Relaxed structures from a DFT study of an O vacancy near the interface of SiO2 on the polar faces of 4H-SiC

They can include metastable forms and reference structures, such as a clean host or a free molecule. Learned potentials proposed many of the starting structures, and made any amorphous part.

A periodic cell (C91H8O62Si120, charge +1, net moment 1 μB), relaxed in r2SCAN:
281
Lattice="11.0972 0 0 -0.4268 11.089 0 -0.8096 0.6209 25.9901" pbc="T T T"
C 4.039 4.639 0.486
C 4.913 1.641 0.646
C 3.154 7.633 0.609
C 10.832 0.121 0.75
C 7.944 1.046 0.728
C 0.956 5.307 0.715
C 6.141 6.868 0.683
C 8.261 9.032 0.691
C 2.3 10.569 0.746
C 1.869 2.39 0.751
C 9.996 3.058 0.774
C 7.018 3.897 0.763
C 9.17 6.074 0.803
C 0.169 8.297 0.79
C 5.286 9.824 0.777
Si 3.608 2.907 1.224
Si 2.738 5.86 1.153
Si 6.58 2.183 1.336
Si 5.72 5.136 1.273
Si 7.838 7.326 1.336
Si 4.862 8.091 1.316
Si 1.882 8.826 1.327
Si 7.018 10.327 1.258
Si 1.442 0.67 1.365
Si 0.589 3.587 1.371
Si 8.723 4.325 1.376
Si -0.239 6.593 1.421
Si 9.968 9.508 1.362
Si 4.017 11.05 1.352
Si 9.617 1.373 1.484
C 2.741 5.854 3.116
C 1.458 0.68 3.25
C 6.586 2.163 3.227
C 3.609 2.911 3.156
C 5.718 5.122 3.182
C 7.866 7.329 3.224
C 4.869 8.082 3.206
C 1.896 8.816 3.22
C 9.991 9.533 3.248
C 7.025 10.323 3.184
C 4.025 11.047 3.234
C 9.593 1.4 3.323
C 0.608 3.62 3.254
C 8.726 4.367 3.254
C -0.23 6.582 3.278
Si 6.163 0.442 3.849
Si 3.176 1.19 3.843
Si 5.301 3.399 3.829
Si 2.33 4.137 3.81
Si 7.429 5.605 3.841
Si 4.441 6.351 3.809
Si 1.488 7.084 3.837
Si 6.584 8.582 3.823
Si 0.201 1.908 3.91
Si 8.29 2.645 3.881
Si 10.436 4.856 3.881
Si 9.573 7.816 3.873
Si 3.598 9.318 3.85
Si 0.611 10.038 3.865
Si 8.719 10.764 3.888
C 6.168 0.436 5.748
C 3.182 1.188 5.75
C 5.311 3.396 5.737
C 2.337 4.139 5.731
C 7.44 5.611 5.742
C 4.452 6.357 5.722
C 1.489 7.089 5.741
C 6.589 8.581 5.73
C 0.199 1.912 5.791
C 8.295 2.649 5.769
C 10.439 4.865 5.767
C 9.582 7.823 5.762
C 3.605 9.32 5.751
C 0.62 10.045 5.764
C 8.724 10.774 5.776
Si 1.482 0.683 6.391
Si 9.58 1.416 6.385
Si 6.584 2.158 6.372
Si 3.611 2.907 6.372
Si 0.634 3.642 6.379
Si 8.726 4.378 6.367
Si 5.729 5.124 6.351
Si 2.759 5.86 6.367
Si -0.221 6.595 6.363
Si 7.866 7.343 6.353
Si 4.882 8.085 6.355
Si 1.905 8.815 6.377
Si 10.012 9.549 6.385
Si 7.014 10.296 6.382
Si 4.036 11.044 6.378
C 5.733 5.128 8.249
C -0.214 6.601 8.25
C 7.872 7.352 8.243
C 1.489 0.687 8.286
C 9.585 1.42 8.271
C 6.588 2.155 8.268
C 3.619 2.903 8.277
C 0.64 3.645 8.272
C 8.734 4.381 8.256
C 2.76 5.863 8.269
C 4.888 8.09 8.255
C 1.91 8.819 8.275
C 10.02 9.557 8.275
C 7.018 10.305 8.279
C 4.042 11.046 8.283
Si 7.01 3.883 8.85
Si 9.167 6.125 8.838
Si 7.88 0.941 8.911
Si 4.891 1.675 8.938
Si 1.919 2.417 8.914
Si 10.029 3.141 8.875
Si 4.029 4.626 8.894
Si 1.056 5.369 8.901
Si 6.163 6.86 8.863
Si 3.191 7.589 8.902
Si 0.204 8.32 8.896
Si 8.305 9.079 8.881
Si 5.313 9.811 8.913
Si 2.344 10.544 8.913
Si -0.651 11.287 8.899
C 7.008 3.885 10.727
C 9.166 6.134 10.713
C 7.891 0.95 10.823
C 1.928 2.424 10.819
C 10.035 3.141 10.774
C 4.024 4.628 10.808
C 1.059 5.366 10.811
C 6.166 6.865 10.764
C 3.2 7.593 10.812
C 0.205 8.311 10.796
C 8.31 9.095 10.782
C 5.321 9.815 10.827
C 2.354 10.547 10.81
C -0.642 11.294 10.791
C 4.902 1.68 10.886
Si 8.73 4.394 11.225
Si 5.739 5.125 11.321
Si 7.886 7.365 11.317
Si 1.499 0.693 11.41
Si 9.607 1.426 11.447
Si 0.637 3.639 11.438
Si 2.763 5.875 11.442
Si -0.237 6.577 11.413
Si 1.912 8.826 11.42
Si 10.036 9.566 11.392
Si 7.026 10.318 11.441
Si 6.63 2.187 11.467
Si 3.614 2.919 11.508
Si 4.9 8.097 11.451
Si 4.047 11.029 11.507
C 8.704 4.42 13.052
C 5.751 5.134 13.222
C 7.891 7.37 13.239
C 1.517 0.692 13.264
C 0.624 3.623 13.342
C 2.779 5.891 13.349
C -0.263 6.531 13.334
C 1.898 8.825 13.295
C 10.041 9.559 13.263
C 7.036 10.324 13.334
C 9.632 1.428 13.386
C 6.674 2.215 13.407
C 4.917 8.095 13.394
C 3.622 2.95 13.495
Si 7.467 5.636 13.464
C 4.067 11.02 13.462
Si 9.621 7.825 13.847
Si 10.326 4.754 13.92
Si 4.513 6.358 13.916
Si 1.439 7.11 13.91
Si 0.64 10.069 13.889
Si 8.761 10.773 13.932
Si 6.226 0.485 14.027
Si 3.188 1.169 14.005
Si 0.265 1.886 13.979
Si 8.453 2.798 13.956
Si 5.396 3.443 13.977
Si 2.265 4.219 14.028
Si 6.638 8.598 13.957
Si 3.566 9.254 14.048
C 9.404 3.804 15.311
H 1.287 7.195 15.357
O 4.775 6.196 15.534
O 9.504 7.914 15.47
O 0.667 10.236 15.533
O 6.32 0.63 15.647
O 2.971 1.026 15.635
O 0.472 1.708 15.62
O 5.663 3.729 15.587
O 1.919 4.539 15.62
O 6.973 8.573 15.58
O 8.754 10.496 15.559
O 3.341 8.948 15.655
Si 8.474 8.996 16.134
Si 1.508 0.578 16.225
H 9.46 3.788 16.392
Si 5.17 4.963 16.526
Si 2.365 5.143 17.069
O 2.453 6.757 17.108
Si 3.079 8.262 17.12
Si 6.419 0.842 17.258
O 3.836 4.518 17.313
O 9.641 1.409 17.726
O 5.031 1.571 17.745
O 6.176 5.368 17.709
O 8.736 8.895 17.695
O 1.558 0.44 17.835
O 4.537 8.199 17.797
O 6.103 10.402 17.845
O 2.068 9.137 18.032
H 10.472 1.716 18.105
Si 8.249 1.99 18.317
O 1.466 4.576 18.286
O 8.412 3.636 18.448
O 8.844 6.361 18.591
Si 5.584 9.085 18.642
Si 8.367 7.887 18.908
Si 1.436 10.331 18.93
Si 4.537 2.251 19.138
O 6.764 8.063 19.066
O 2.952 2.569 19.172
Si 5.784 5.117 19.309
Si 8.561 4.964 19.396
O 5.361 3.573 19.481
Si 1.848 3.662 19.588
O 0.019 10.006 19.623
O 7.958 1.384 19.801
H 4.747 6.032 19.777
O 4.843 9.597 19.967
O 0.485 2.913 20.074
O 7.157 5.253 20.154
O 9.112 8.413 20.228
O 2.467 10.67 20.15
O 4.907 1.19 20.287
O 9.718 4.713 20.486
Si 4.017 10.783 20.664
O 2.384 4.585 20.831
Si 10.053 9.605 20.777
Si -0.567 3.501 21.191
O 9.12 10.854 21.216
Si 8.582 1.072 21.253
O 9.521 2.341 21.65
O 1.022 6.651 21.72
O -0.239 9.001 22.047
Si 1.597 5.187 22.128
O 7.311 0.887 22.248
O 4.46 10.672 22.217
O 0.34 4.156 22.384
Si 0.192 7.611 22.732
Si 5.571 11.493 23.085
O 9.959 6.78 23.185
O 2.473 5.422 23.473
O 5.188 1.546 23.852
O 1.156 7.895 24.008
O 8.807 4.468 24.091
O 4.129 3.701 24.227
O 9.746 2.046 24.298
O 5.026 6.007 24.278
O 3.929 8.217 24.254
O 6.674 8.23 24.269
O 2.352 10.127 24.317
O 8.673 10.395 24.317
O 6.106 10.614 24.316
O -0.028 11.245 24.322
O 2.591 1.603 24.365
Si 9.575 5.878 24.463
Si 3.642 5.167 24.579
Si 2.428 8.572 24.746
Si 4.051 2.208 24.755
Si 5.3 7.519 24.801
Si 7.296 9.663 24.827
Si 1.472 11.332 24.893
Si 9.605 11.639 24.873
Si 8.778 3.129 25.035
O 7.432 2.139 25.319
O -0.107 5.664 25.275
O 8.546 6.778 25.346
H 0.979 3.024 25.646
H 6.239 4.503 25.658
H -0.661 8.871 25.684
H 4.444 10.457 25.675

A periodic cell (C91H8O62Si120, charge +2), relaxed in HSE06:
281
Lattice="11.0972 0 0 -0.4268 11.089 0 -0.8096 0.6209 25.9901" pbc="T T T"
C 4.046 4.637 0.505
C 3.16 7.631 0.633
C 7.956 1.052 0.75
C 4.928 1.639 0.665
C 0.961 5.306 0.734
C 6.146 6.867 0.709
C 8.265 9.037 0.713
C 10.842 0.123 0.78
C 1.879 2.389 0.777
C 10.005 3.058 0.807
C 7.026 3.897 0.79
C 9.179 6.075 0.817
C 0.176 8.298 0.818
C 5.299 9.824 0.797
C 2.311 10.569 0.773
Si 3.621 2.904 1.239
Si 2.744 5.858 1.172
Si 5.725 5.134 1.291
Si 4.869 8.091 1.334
Si 1.89 8.827 1.347
Si 7.028 10.333 1.28
Si 1.451 0.669 1.388
Si 6.59 2.183 1.36
Si 0.599 3.586 1.395
Si 8.731 4.327 1.399
Si -0.232 6.592 1.444
Si 7.845 7.327 1.351
Si 9.973 9.508 1.382
Si 4.028 11.05 1.369
Si 9.627 1.373 1.511
C 2.749 5.852 3.136
C 3.619 2.909 3.174
C 5.725 5.12 3.203
C 7.873 7.327 3.243
C 4.877 8.08 3.227
C 1.904 8.814 3.242
C 7.033 10.322 3.207
C 1.466 0.678 3.273
C 6.594 2.163 3.252
C 0.616 3.619 3.279
C 8.733 4.367 3.278
C -0.223 6.58 3.303
C 9.997 9.531 3.271
C 4.035 11.046 3.253
C 9.6 1.399 3.35
Si 5.309 3.398 3.843
Si 2.339 4.135 3.822
Si 4.448 6.349 3.822
Si 6.592 8.58 3.835
Si 6.171 0.441 3.864
Si 3.184 1.189 3.853
Si 0.21 1.906 3.925
Si 8.297 2.644 3.896
Si 10.444 4.854 3.896
Si 7.435 5.604 3.855
Si 1.496 7.082 3.851
Si 9.58 7.813 3.887
Si 3.606 9.317 3.862
Si 0.618 10.035 3.876
Si 8.726 10.762 3.903
C 2.343 4.136 5.746
C 4.46 6.353 5.739
C 6.597 8.576 5.746
C 6.175 0.435 5.767
C 3.189 1.185 5.762
C 0.205 1.909 5.808
C 8.301 2.647 5.789
C 5.317 3.394 5.754
C 10.445 4.861 5.786
C 7.446 5.607 5.761
C 1.494 7.085 5.758
C 9.588 7.819 5.779
C 3.612 9.317 5.764
C 0.627 10.041 5.777
C 8.729 10.772 5.793
Si 1.49 0.679 6.392
Si 9.586 1.414 6.39
Si 6.59 2.157 6.382
Si 3.617 2.903 6.374
Si 0.64 3.638 6.384
Si 8.732 4.375 6.375
Si 5.736 5.12 6.361
Si 2.766 5.857 6.371
Si -0.217 6.591 6.371
Si 7.874 7.338 6.362
Si 4.889 8.082 6.359
Si 1.913 8.812 6.379
Si 10.018 9.545 6.387
Si 7.019 10.293 6.386
Si 4.042 11.041 6.381
C 1.495 0.682 8.291
C 9.59 1.417 8.283
C 6.593 2.156 8.288
C 3.623 2.898 8.281
C 0.644 3.639 8.285
C 8.741 4.375 8.274
C 5.742 5.121 8.269
C 2.766 5.859 8.277
C -0.213 6.595 8.268
C 7.88 7.343 8.262
C 4.893 8.086 8.263
C 1.917 8.815 8.281
C 10.025 9.553 8.28
C 7.021 10.299 8.287
C 4.046 11.041 8.288
Si 7.884 0.933 8.906
Si 4.891 1.669 8.932
Si 1.926 2.409 8.906
Si 10.034 3.137 8.878
Si 7.025 3.882 8.864
Si 4.032 4.62 8.891
Si 1.064 5.364 8.897
Si 9.17 6.111 8.852
Si 6.167 6.857 8.864
Si 3.197 7.585 8.899
Si 0.21 8.318 8.888
Si 8.31 9.075 8.877
Si 5.316 9.806 8.911
Si 2.349 10.54 8.909
Si -0.644 11.281 8.889
C 7.893 0.943 10.822
C 1.936 2.415 10.815
C 10.045 3.129 10.795
C 7.033 3.884 10.768
C 4.026 4.62 10.805
C 1.065 5.359 10.812
C 9.167 6.108 10.754
C 6.168 6.863 10.768
C 3.203 7.588 10.812
C 0.211 8.311 10.787
C 8.315 9.091 10.779
C 5.321 9.812 10.827
C 2.357 10.544 10.81
C -0.635 11.284 10.784
C 4.895 1.673 10.878
Si 8.761 4.364 11.269
Si 5.735 5.124 11.306
Si 7.885 7.367 11.304
Si 1.502 0.688 11.398
Si 9.614 1.403 11.419
Si 6.615 2.17 11.436
Si 0.656 3.627 11.415
Si 2.769 5.873 11.434
Si -0.222 6.586 11.383
Si 4.899 8.096 11.448
Si 1.917 8.823 11.41
Si 10.039 9.56 11.376
Si 7.023 10.309 11.431
Si 3.617 2.915 11.499
Si 4.045 11.022 11.502
C 8.677 4.44 13.189
C 5.723 5.134 13.207
C 7.887 7.39 13.228
C 10.043 9.555 13.246
C 1.508 0.694 13.255
C 0.638 3.607 13.331
C 2.774 5.892 13.342
C -0.25 6.561 13.301
C 1.897 8.83 13.284
C 7.028 10.324 13.325
C 9.634 1.405 13.368
C 6.63 2.196 13.369
Si 7.398 5.694 13.423
C 4.913 8.098 13.39
C 3.618 2.95 13.487
C 4.054 11.017 13.462
Si 8.368 2.657 13.836
Si 10.456 4.824 13.816
Si 9.616 7.836 13.833
Si 4.5 6.367 13.913
Si 1.456 7.125 13.906
Si 0.64 10.069 13.88
Si 8.754 10.741 13.917
Si 6.206 0.466 14.031
Si 3.177 1.17 13.998
Si 0.262 1.871 13.977
Si 5.379 3.448 13.967
Si 2.281 4.223 14.032
Si 6.629 8.607 13.954
Si 3.56 9.252 14.051
C 9.064 4.094 14.812
H 1.275 7.189 15.349
O 9.502 7.898 15.449
H 8.483 4.657 15.548
O 4.785 6.191 15.515
O 0.662 10.24 15.515
O 8.765 10.477 15.537
O 6.339 0.653 15.633
O 2.935 1.056 15.617
O 0.422 1.688 15.626
O 5.686 3.74 15.558
O 1.884 4.545 15.606
O 6.983 8.568 15.564
O 3.327 8.937 15.646
Si 8.48 8.983 16.128
Si 1.502 0.565 16.236
Si 5.165 4.959 16.512
H 10.169 1.841 16.989
Si 2.358 5.136 17.065
O 2.465 6.747 17.075
Si 3.078 8.256 17.125
Si 6.414 0.855 17.262
O 3.824 4.492 17.255
O 9.657 1.425 17.686
O 5.009 1.563 17.714
O 6.164 5.367 17.688
O 8.752 8.883 17.678
O 4.537 8.211 17.787
O 6.095 10.407 17.822
O 1.162 11.495 17.825
O 2.056 9.108 18.031
Si 8.274 2.013 18.267
O 8.408 3.66 18.344
O 1.48 4.578 18.289
O 8.853 6.363 18.567
Si 5.592 9.092 18.634
Si 8.378 7.884 18.902
Si 1.443 10.309 18.938
O 6.776 8.068 19.035
Si 4.537 2.242 19.117
O 2.964 2.581 19.162
Si 8.582 4.949 19.347
Si 5.799 5.099 19.297
O 5.378 3.557 19.439
Si 1.86 3.663 19.599
O 0.036 9.984 19.634
O 8.063 1.382 19.744
H 4.766 6.011 19.776
O 4.867 9.594 19.966
O 0.525 2.904 20.098
O 7.182 5.227 20.116
O 2.489 10.649 20.138
O 9.117 8.414 20.215
O 4.919 1.177 20.251
O 9.73 4.666 20.429
Si 4.034 10.778 20.657
O 2.399 4.598 20.829
Si 10.063 9.594 20.784
Si 8.616 1.071 21.229
Si -0.547 3.488 21.18
O 9.132 10.84 21.22
O 9.545 2.332 21.658
O 1.042 6.653 21.741
Si 1.61 5.183 22.133
O -0.244 8.979 22.053
O 7.316 0.896 22.191
O 4.478 10.69 22.206
O 0.34 4.169 22.371
Si 0.204 7.603 22.752
Si 5.596 11.508 23.065
O 9.98 6.768 23.217
O 2.483 5.396 23.483
O 5.212 1.55 23.85
O 1.168 7.896 24.024
O 8.812 4.469 24.135
O 9.74 2.044 24.329
O 4.157 3.701 24.257
O 5.026 6.013 24.303
O 3.935 8.224 24.285
O 6.677 8.236 24.307
O 2.353 10.127 24.345
O 6.141 10.63 24.293
O 2.618 1.6 24.391
O 8.695 10.39 24.357
O -0.015 11.267 24.353
Si 9.586 5.876 24.494
Si 3.651 5.162 24.593
Si 4.079 2.204 24.766
Si 5.303 7.523 24.827
Si 2.433 8.574 24.767
Si 7.305 9.672 24.843
Si 1.485 11.338 24.917
Si 9.616 11.643 24.902
Si 8.783 3.127 25.069
O -0.104 5.663 25.316
O 7.438 2.143 25.366
O 8.563 6.777 25.379
H 0.987 3.02 25.673
H 6.246 4.503 25.685
H -0.654 8.872 25.714
H 4.462 10.456 25.694

A periodic cell (C91H8O62Si120, charge +1, net moment 1 μB), relaxed in HSE06:
281
Lattice="11.0972 0 0 -0.4268 11.089 0 -0.8096 0.6209 25.9901" pbc="T T T"
C 4.041 4.639 0.503
C 3.154 7.633 0.631
C 7.951 1.054 0.747
C 4.923 1.641 0.663
C 0.956 5.308 0.732
C 6.141 6.869 0.706
C 8.261 9.039 0.711
C 10.837 0.126 0.777
C 1.874 2.391 0.774
C 10.001 3.06 0.804
C 7.021 3.9 0.787
C 9.174 6.078 0.814
C 0.171 8.3 0.815
C 5.293 9.826 0.794
C 2.305 10.572 0.771
Si 3.616 2.906 1.24
Si 2.739 5.86 1.173
Si 5.721 5.137 1.292
Si 4.863 8.094 1.334
Si 1.885 8.829 1.348
Si 7.023 10.336 1.28
Si 1.447 0.672 1.389
Si 6.586 2.185 1.361
Si 0.594 3.588 1.396
Si 8.726 4.33 1.398
Si -0.237 6.595 1.443
Si 7.841 7.329 1.351
Si 9.969 9.511 1.383
Si 4.023 11.053 1.371
Si 9.622 1.375 1.51
C 2.744 5.855 3.132
C 6.588 2.165 3.248
C 3.614 2.911 3.171
C 5.72 5.123 3.199
C 7.868 7.331 3.238
C 4.871 8.084 3.223
C 1.899 8.817 3.238
C 7.028 10.325 3.202
C 1.461 0.681 3.27
C 9.596 1.402 3.346
C 0.612 3.621 3.275
C 8.729 4.37 3.273
C -0.228 6.584 3.298
C 9.992 9.535 3.267
C 4.029 11.049 3.251
Si 5.304 3.401 3.844
Si 2.334 4.138 3.824
Si 4.442 6.353 3.822
Si 6.586 8.584 3.835
Si 6.165 0.443 3.864
Si 3.179 1.192 3.857
Si 0.205 1.908 3.927
Si 8.293 2.647 3.896
Si 10.439 4.857 3.896
Si 7.43 5.607 3.854
Si 1.491 7.085 3.852
Si 9.575 7.817 3.887
Si 3.601 9.32 3.865
Si 0.613 10.039 3.88
Si 8.721 10.765 3.904
C 5.312 3.397 5.748
C 2.339 4.14 5.742
C 4.453 6.358 5.732
C 6.59 8.581 5.74
C 6.169 0.437 5.761
C 3.184 1.188 5.761
C 0.201 1.912 5.805
C 8.296 2.65 5.782
C 10.441 4.865 5.78
C 7.441 5.612 5.753
C 1.491 7.09 5.752
C 9.584 7.823 5.773
C 3.606 9.322 5.762
C 0.622 10.045 5.776
C 8.724 10.774 5.79
Si 1.484 0.683 6.399
Si 9.58 1.416 6.393
Si 6.585 2.158 6.38
Si 3.613 2.907 6.38
Si 0.636 3.643 6.387
Si 8.727 4.379 6.375
Si 5.729 5.125 6.358
Si 2.761 5.861 6.375
Si -0.219 6.595 6.37
Si 7.867 7.344 6.359
Si 4.883 8.086 6.361
Si 1.907 8.816 6.385
Si 10.013 9.548 6.393
Si 7.014 10.296 6.39
Si 4.037 11.045 6.387
C 7.871 7.353 8.247
C 1.49 0.687 8.292
C 9.585 1.419 8.276
C 6.587 2.154 8.273
C 3.619 2.901 8.282
C 0.641 3.644 8.277
C 8.734 4.38 8.261
C 5.732 5.129 8.253
C 2.76 5.863 8.274
C -0.213 6.601 8.255
C 4.888 8.09 8.26
C 1.911 8.819 8.282
C 10.021 9.556 8.28
C 7.017 10.305 8.284
C 4.042 11.045 8.289
Si 7.01 3.882 8.848
Si 9.168 6.125 8.836
Si 7.879 0.94 8.912
Si 4.89 1.673 8.942
Si 1.919 2.416 8.916
Si 10.031 3.139 8.876
Si 4.028 4.625 8.895
Si 1.057 5.368 8.904
Si 6.163 6.86 8.864
Si 3.192 7.588 8.904
Si 0.205 8.319 8.898
Si 8.305 9.079 8.882
Si 5.313 9.81 8.916
Si 2.344 10.544 8.917
Si -0.651 11.286 8.9
C 7.006 3.883 10.722
C 9.166 6.134 10.709
C 7.889 0.95 10.821
C 1.927 2.422 10.819
C 10.036 3.138 10.771
C 4.022 4.626 10.803
C 1.058 5.362 10.811
C 6.165 6.865 10.761
C 3.2 7.59 10.811
C 0.205 8.308 10.795
C 8.309 9.096 10.778
C 5.319 9.815 10.827
C 2.353 10.547 10.813
C -0.644 11.293 10.789
C 4.9 1.678 10.885
Si 8.73 4.392 11.209
Si 5.736 5.124 11.31
Si 7.886 7.366 11.307
Si 1.496 0.693 11.405
Si 9.605 1.423 11.441
Si 0.636 3.635 11.436
Si 2.762 5.873 11.438
Si -0.238 6.574 11.407
Si 4.899 8.095 11.448
Si 1.912 8.823 11.415
Si 10.035 9.564 11.383
Si 7.024 10.317 11.435
Si 6.628 2.186 11.461
Si 3.613 2.919 11.504
Si 4.046 11.028 11.507
C 8.703 4.419 13.036
C 5.75 5.133 13.207
C 7.89 7.367 13.225
C 1.511 0.691 13.261
C 0.62 3.615 13.344
C 2.779 5.888 13.341
C -0.264 6.524 13.324
C 1.897 8.82 13.287
C 10.041 9.555 13.251
C 7.033 10.322 13.326
C 9.625 1.424 13.377
C 6.672 2.214 13.396
Si 7.464 5.636 13.433
C 4.916 8.094 13.387
C 3.621 2.951 13.483
C 4.063 11.019 13.462
Si 9.62 7.82 13.83
Si 8.443 2.797 13.931
Si 10.324 4.752 13.903
Si 4.514 6.355 13.905
Si 1.438 7.105 13.901
Si 6.639 8.595 13.943
Si 0.641 10.064 13.878
Si 8.757 10.763 13.916
Si 6.225 0.485 14.025
Si 3.182 1.173 13.992
Si 0.253 1.876 13.974
Si 5.395 3.445 13.962
Si 2.264 4.218 14.023
Si 3.564 9.249 14.045
C 9.373 3.82 15.285
H 1.287 7.185 15.348
O 9.506 7.906 15.449
O 4.786 6.19 15.516
O 0.678 10.226 15.517
O 8.762 10.486 15.542
O 6.332 0.638 15.64
O 2.943 1.056 15.615
O 0.418 1.663 15.632
O 5.67 3.733 15.565
O 1.916 4.533 15.613
O 6.983 8.569 15.559
O 3.337 8.941 15.648
Si 8.48 8.986 16.116
Si 1.512 0.557 16.225
H 9.325 3.91 16.364
Si 5.173 4.96 16.51
H 10.128 1.709 16.957
Si 2.371 5.136 17.061
O 2.467 6.748 17.082
Si 3.083 8.254 17.116
Si 6.413 0.851 17.256
O 3.84 4.51 17.287
O 5.014 1.566 17.724
O 6.174 5.361 17.693
O 8.743 8.876 17.673
O 9.677 1.414 17.754
O 4.539 8.209 17.792
O 6.094 10.409 17.837
O 1.173 11.49 17.82
O 2.065 9.102 18.037
Si 8.27 1.991 18.285
O 1.486 4.583 18.289
O 8.399 3.639 18.407
O 8.848 6.354 18.589
Si 5.591 9.09 18.636
Si 8.374 7.882 18.896
Si 1.449 10.308 18.929
O 6.774 8.068 19.046
Si 4.537 2.244 19.122
O 2.961 2.577 19.171
Si 5.789 5.101 19.293
Si 8.565 4.949 19.378
O 5.373 3.558 19.459
Si 1.858 3.666 19.593
O 0.041 9.986 19.633
O 8.043 1.353 19.759
H 4.753 6.013 19.767
O 4.867 9.59 19.972
O 0.517 2.918 20.096
O 7.161 5.237 20.135
O 2.488 10.647 20.141
O 9.118 8.416 20.209
O 4.914 1.178 20.26
O 9.713 4.679 20.466
Si 4.032 10.777 20.655
O 2.398 4.593 20.834
Si 10.066 9.592 20.777
Si 8.615 1.061 21.235
Si -0.553 3.489 21.184
O 9.138 10.835 21.232
O 9.543 2.327 21.655
O 1.038 6.645 21.742
O -0.241 8.975 22.048
Si 1.607 5.176 22.134
O 7.321 0.891 22.208
O 4.475 10.688 22.208
O 0.341 4.16 22.38
Si 0.202 7.6 22.748
Si 5.592 11.506 23.068
O 9.975 6.769 23.215
O 2.479 5.394 23.485
O 5.207 1.551 23.85
O 1.165 7.895 24.021
O 8.808 4.47 24.132
O 9.736 2.046 24.328
O 4.155 3.702 24.256
O 5.021 6.016 24.3
O 3.93 8.226 24.283
O 6.671 8.239 24.305
O 2.345 10.127 24.342
O 6.131 10.629 24.299
O 2.614 1.601 24.389
O 8.688 10.394 24.355
O -0.021 11.269 24.351
Si 9.581 5.877 24.492
Si 3.647 5.163 24.595
Si 4.075 2.205 24.767
Si 5.297 7.525 24.827
Si 2.427 8.575 24.767
Si 7.299 9.674 24.845
Si 1.479 11.34 24.917
Si 9.611 11.645 24.902
Si 8.779 3.129 25.069
O -0.108 5.665 25.313
O 7.434 2.146 25.362
O 8.557 6.778 25.374
H 0.983 3.022 25.67
H 6.241 4.505 25.682
H -0.659 8.876 25.71
H 4.456 10.46 25.692
